Relaxed structures from a DFT study of SiH4 adsorbed on fluorinated α-Al2O3(0001), with 15.3 bridging F per nm²

They can include metastable forms and reference structures, such as a clean host or a free molecule. Learned potentials proposed many of the starting structures, and made any amorphous part.

A slab (Al42F42H4O42Si), relaxed in r2SCAN+rVV10 with the first 28 atoms held:
131
Lattice="12.5758 0 0 -6.2879 10.891 0 0 0 23" pbc="T T F"
F 10.91 0.639 5
F 1.387 1.123 5.001
F 3.873 1.349 5.001
F 6.419 2.195 5.001
F 9.472 2.679 5
F -0.618 2.905 5
F 1.928 3.751 5
F 4.981 4.235 5
F 7.466 4.461 5
F -2.563 5.307 5
F 0.489 5.791 5
F 2.975 6.017 5
F 5.521 6.863 5
F -4.002 7.347 5
F -1.516 7.573 5
F 1.03 8.419 5.001
F 4.082 8.903 5
F 6.568 9.129 5
F -3.462 9.975 5
F -0.409 10.459 5
F 2.077 10.684 5
Al 5.391 1.038 5.824
Al 0.899 2.593 5.824
Al 8.984 4.149 5.824
Al 4.492 5.705 5.824
Al 0.001 7.261 5.824
Al -4.49 8.817 5.824
Al 3.594 10.373 5.824
Al 2.696 0.519 6.153
Al 10.78 2.075 6.152
Al 6.289 3.631 6.153
Al 1.797 5.186 6.152
Al -2.694 6.742 6.152
Al 5.391 8.298 6.152
Al 0.899 9.854 6.153
O 4.28 0.076 7.066
O 6.778 0.556 7.066
O 9.605 0.924 7.066
O -0.212 1.632 7.066
O 2.287 2.112 7.066
O 5.114 2.48 7.066
O 7.873 3.188 7.066
O 10.371 3.668 7.065
O 0.622 4.036 7.065
O 3.382 4.744 7.066
O 5.88 5.224 7.066
O 8.706 5.592 7.066
O -1.11 6.3 7.066
O 1.389 6.78 7.066
O 4.215 7.147 7.066
O 6.975 7.856 7.066
O -3.103 8.335 7.066
O -0.276 8.703 7.066
O 2.483 9.412 7.066
O 4.982 9.891 7.066
O -4.767 10.259 7.066
Al 0.001 0 7.88
Al 8.085 1.556 7.881
Al 3.594 3.112 7.881
Al -0.897 4.668 7.88
Al 7.187 6.224 7.881
Al 2.696 7.779 7.881
Al -1.796 9.335 7.881
Al 5.391 1.037 8.425
Al 0.899 2.593 8.425
Al 8.983 4.15 8.425
Al 4.492 5.705 8.425
Al 0.001 7.261 8.425
Al -4.49 8.817 8.425
Al 3.594 10.372 8.425
O 8.362 0.113 9.242
O 11.189 0.483 9.241
O 1.113 0.961 9.241
O 3.87 1.669 9.241
O 6.697 2.038 9.242
O 9.197 2.518 9.24
O -0.621 3.225 9.24
O 2.206 3.594 9.242
O 4.706 4.073 9.242
O 7.463 4.78 9.241
O -2.286 5.15 9.241
O 0.214 5.629 9.241
O 2.972 6.336 9.241
O 5.799 6.706 9.241
O 8.299 7.185 9.241
O -1.519 7.892 9.241
O 1.308 8.262 9.241
O 3.807 8.74 9.241
O 6.565 9.447 9.241
O -3.183 9.818 9.241
O -0.684 10.296 9.242
Al 2.696 0.519 10.162
Al 10.779 2.076 10.158
Al 6.289 3.631 10.163
Al 1.797 5.186 10.162
Al -2.694 6.742 10.162
Al 5.39 8.298 10.163
Al 0.899 9.854 10.163
Al 8.086 1.556 10.477
Al 3.594 3.112 10.477
Al -0.898 4.668 10.476
Al 7.187 6.224 10.476
Al 2.696 7.779 10.476
Al -1.795 9.335 10.476
Al -6.286 10.889 10.475
F 7.057 0.401 11.311
F 9.602 1.243 11.309
F -0.481 1.473 11.304
F 2.565 1.956 11.31
F 5.109 2.798 11.31
F 7.6 3.025 11.31
F -1.926 3.512 11.309
F 0.617 4.354 11.309
F 3.108 4.58 11.311
F 6.158 5.069 11.31
F 8.702 5.91 11.31
F -1.383 6.136 11.31
F 1.667 6.625 11.31
F 4.21 7.466 11.31
F 6.701 7.692 11.31
F -2.825 8.181 11.31
F -0.281 9.022 11.31
F 2.21 9.248 11.31
F 5.259 9.737 11.31
F -4.771 10.577 11.308
F -2.281 10.804 11.31
H 0.849 2.634 13.764
H 0.137 0.326 13.914
H 11.082 2.106 14.079
Si -0.107 1.702 14.407
H 0.083 1.732 15.876

A slab (Al42F42H4O42Si), relaxed in r2SCAN+rVV10 with the first 28 atoms held:
131
Lattice="12.5758 0 0 -6.2879 10.891 0 0 0 23" pbc="T T F"
F 10.91 0.639 5
F 1.387 1.123 5.001
F 3.873 1.349 5.001
F 6.419 2.195 5.001
F 9.472 2.679 5
F -0.618 2.905 5
F 1.928 3.751 5
F 4.981 4.235 5
F 7.466 4.461 5
F -2.563 5.307 5
F 0.489 5.791 5
F 2.975 6.017 5
F 5.521 6.863 5
F -4.002 7.347 5
F -1.516 7.573 5
F 1.03 8.419 5.001
F 4.082 8.903 5
F 6.568 9.129 5
F -3.462 9.975 5
F -0.409 10.459 5
F 2.077 10.684 5
Al 5.391 1.038 5.824
Al 0.899 2.593 5.824
Al 8.984 4.149 5.824
Al 4.492 5.705 5.824
Al 0.001 7.261 5.824
Al -4.49 8.817 5.824
Al 3.594 10.373 5.824
Al 2.696 0.519 6.153
Al 10.78 2.075 6.152
Al 6.289 3.631 6.152
Al 1.797 5.186 6.152
Al -2.694 6.742 6.152
Al 5.39 8.298 6.152
Al 0.899 9.854 6.153
O 4.28 0.076 7.066
O 6.779 0.556 7.066
O 9.605 0.924 7.066
O -0.212 1.632 7.066
O 2.287 2.112 7.066
O 5.114 2.48 7.066
O 7.873 3.188 7.066
O 10.371 3.668 7.066
O 0.622 4.036 7.066
O 3.381 4.744 7.066
O 5.88 5.224 7.066
O 8.706 5.592 7.065
O -1.11 6.3 7.066
O 1.389 6.78 7.066
O 4.215 7.147 7.066
O 6.975 7.856 7.065
O -3.103 8.335 7.065
O -0.276 8.703 7.066
O 2.483 9.412 7.066
O 4.981 9.891 7.066
O -4.767 10.259 7.066
Al 0.001 0 7.88
Al 8.086 1.556 7.881
Al 3.594 3.112 7.881
Al -0.898 4.668 7.881
Al 7.187 6.224 7.88
Al 2.696 7.779 7.881
Al -1.796 9.335 7.881
Al 5.391 1.037 8.425
Al 0.899 2.593 8.425
Al 8.983 4.149 8.426
Al 4.492 5.705 8.426
Al 0.001 7.261 8.426
Al -4.491 8.816 8.425
Al 3.594 10.373 8.425
O 8.362 0.113 9.242
O 11.188 0.483 9.241
O 1.113 0.961 9.241
O 3.871 1.669 9.24
O 6.697 2.038 9.242
O 9.197 2.517 9.242
O -0.621 3.225 9.241
O 2.206 3.594 9.242
O 4.705 4.073 9.242
O 7.463 4.78 9.242
O -2.286 5.151 9.242
O 0.214 5.629 9.242
O 2.972 6.336 9.242
O 5.799 6.706 9.241
O 8.299 7.185 9.241
O -1.519 7.892 9.242
O 1.308 8.262 9.242
O 3.807 8.741 9.242
O 6.564 9.448 9.241
O -3.183 9.818 9.24
O -0.683 10.296 9.241
Al 2.698 0.519 10.158
Al 10.78 2.075 10.163
Al 6.288 3.63 10.163
Al 1.797 5.186 10.163
Al -2.695 6.743 10.163
Al 5.39 8.298 10.162
Al 0.899 9.854 10.163
Al -0.001 0 10.476
Al 8.085 1.556 10.477
Al 3.593 3.112 10.477
Al -0.898 4.668 10.476
Al 7.187 6.223 10.476
Al 2.696 7.779 10.476
Al -1.795 9.335 10.476
F 7.057 0.401 11.311
F 9.6 1.243 11.31
F -0.483 1.47 11.309
F 2.564 1.955 11.309
F 5.108 2.798 11.31
F 7.599 3.025 11.311
F -1.927 3.514 11.31
F 0.617 4.354 11.31
F 3.108 4.58 11.311
F 6.158 5.069 11.31
F 8.701 5.911 11.311
F -1.384 6.137 11.311
F 1.667 6.625 11.311
F 4.21 7.466 11.31
F 6.701 7.692 11.308
F -2.826 8.182 11.311
F -0.281 9.022 11.311
F 2.21 9.248 11.311
F 5.261 9.736 11.311
F -4.769 10.571 11.303
F -2.28 10.806 11.307
H -5.064 8.806 13.784
H 0.43 0.197 13.947
H -3.486 10.622 14.065
Si -4.835 10.124 14.421
H -4.938 9.988 15.893

A slab (Al42F42H4O42Si), relaxed in r2SCAN+rVV10 with the first 28 atoms held:
131
Lattice="12.5758 0 0 -6.2879 10.891 0 0 0 23" pbc="T T F"
F 10.91 0.639 5
F 1.387 1.123 5.001
F 3.873 1.349 5.001
F 6.419 2.195 5.001
F 9.472 2.679 5
F -0.618 2.905 5
F 1.928 3.751 5
F 4.981 4.235 5
F 7.466 4.461 5
F -2.563 5.307 5
F 0.489 5.791 5
F 2.975 6.017 5
F 5.521 6.863 5
F -4.002 7.347 5
F -1.516 7.573 5
F 1.03 8.419 5.001
F 4.082 8.903 5
F 6.568 9.129 5
F -3.462 9.975 5
F -0.409 10.459 5
F 2.077 10.684 5
Al 5.391 1.038 5.824
Al 0.899 2.593 5.824
Al 8.984 4.149 5.824
Al 4.492 5.705 5.824
Al 0.001 7.261 5.824
Al -4.49 8.817 5.824
Al 3.594 10.373 5.824
Al 2.696 0.519 6.153
Al 10.78 2.075 6.152
Al 6.289 3.631 6.153
Al 1.797 5.186 6.152
Al -2.694 6.742 6.152
Al 5.39 8.298 6.152
Al 0.899 9.854 6.153
O 4.28 0.076 7.066
O 6.778 0.556 7.066
O 9.605 0.924 7.066
O -0.212 1.632 7.066
O 2.287 2.112 7.066
O 5.113 2.48 7.066
O 7.873 3.188 7.066
O 10.371 3.668 7.066
O 0.622 4.036 7.066
O 3.381 4.744 7.066
O 5.88 5.224 7.066
O 8.707 5.591 7.065
O -1.11 6.3 7.066
O 1.389 6.779 7.066
O 4.215 7.147 7.066
O 6.975 7.856 7.066
O -3.103 8.336 7.066
O -0.276 8.703 7.066
O 2.483 9.412 7.066
O 4.982 9.892 7.066
O -4.767 10.259 7.066
Al 0.001 0 7.881
Al 8.085 1.556 7.881
Al 3.594 3.112 7.881
Al -0.897 4.668 7.881
Al 7.187 6.224 7.88
Al 2.696 7.78 7.881
Al -1.795 9.335 7.881
Al 5.39 1.038 8.426
Al 0.899 2.593 8.426
Al 8.984 4.149 8.425
Al 4.492 5.705 8.425
Al 0.001 7.261 8.426
Al -4.49 8.817 8.425
Al 3.594 10.373 8.425
O 8.362 0.113 9.242
O 11.188 0.483 9.241
O 1.113 0.961 9.242
O 3.87 1.668 9.242
O 6.697 2.038 9.242
O 9.197 2.517 9.242
O -0.621 3.224 9.242
O 2.206 3.594 9.242
O 4.705 4.073 9.242
O 7.463 4.78 9.242
O -2.286 5.15 9.242
O 0.214 5.629 9.242
O 2.972 6.336 9.242
O 5.799 6.706 9.241
O 8.299 7.184 9.241
O -1.519 7.892 9.241
O 1.308 8.262 9.242
O 3.807 8.741 9.24
O 6.565 9.448 9.24
O -3.184 9.818 9.242
O -0.684 10.296 9.242
Al 2.696 0.518 10.163
Al 10.78 2.075 10.163
Al 6.288 3.631 10.163
Al 1.798 5.186 10.163
Al -2.694 6.742 10.163
Al 5.389 8.3 10.158
Al 0.899 9.854 10.163
Al 0.001 0 10.476
Al 8.085 1.556 10.476
Al 3.594 3.112 10.477
Al -0.898 4.668 10.476
Al 7.187 6.222 10.475
Al 2.696 7.779 10.477
Al -1.795 9.336 10.476
F 7.057 0.401 11.311
F 9.6 1.243 11.311
F -0.485 1.468 11.311
F 2.565 1.956 11.311
F 5.109 2.799 11.311
F 7.599 3.025 11.311
F -1.926 3.513 11.311
F 0.617 4.355 11.311
F 3.108 4.58 11.311
F 6.157 5.07 11.31
F 8.701 5.911 11.311
F -1.384 6.136 11.311
F 1.668 6.625 11.311
F 4.213 7.467 11.31
F 6.705 7.697 11.304
F -2.824 8.181 11.309
F -0.281 9.022 11.311
F 2.211 9.248 11.31
F 5.256 9.736 11.306
F -4.773 10.576 11.312
F -2.282 10.803 11.311
H -4.182 8.039 13.832
H 6.427 6.643 14.016
H 6.2 9.052 13.997
Si 7.048 7.92 14.439
H 7.167 7.941 15.916
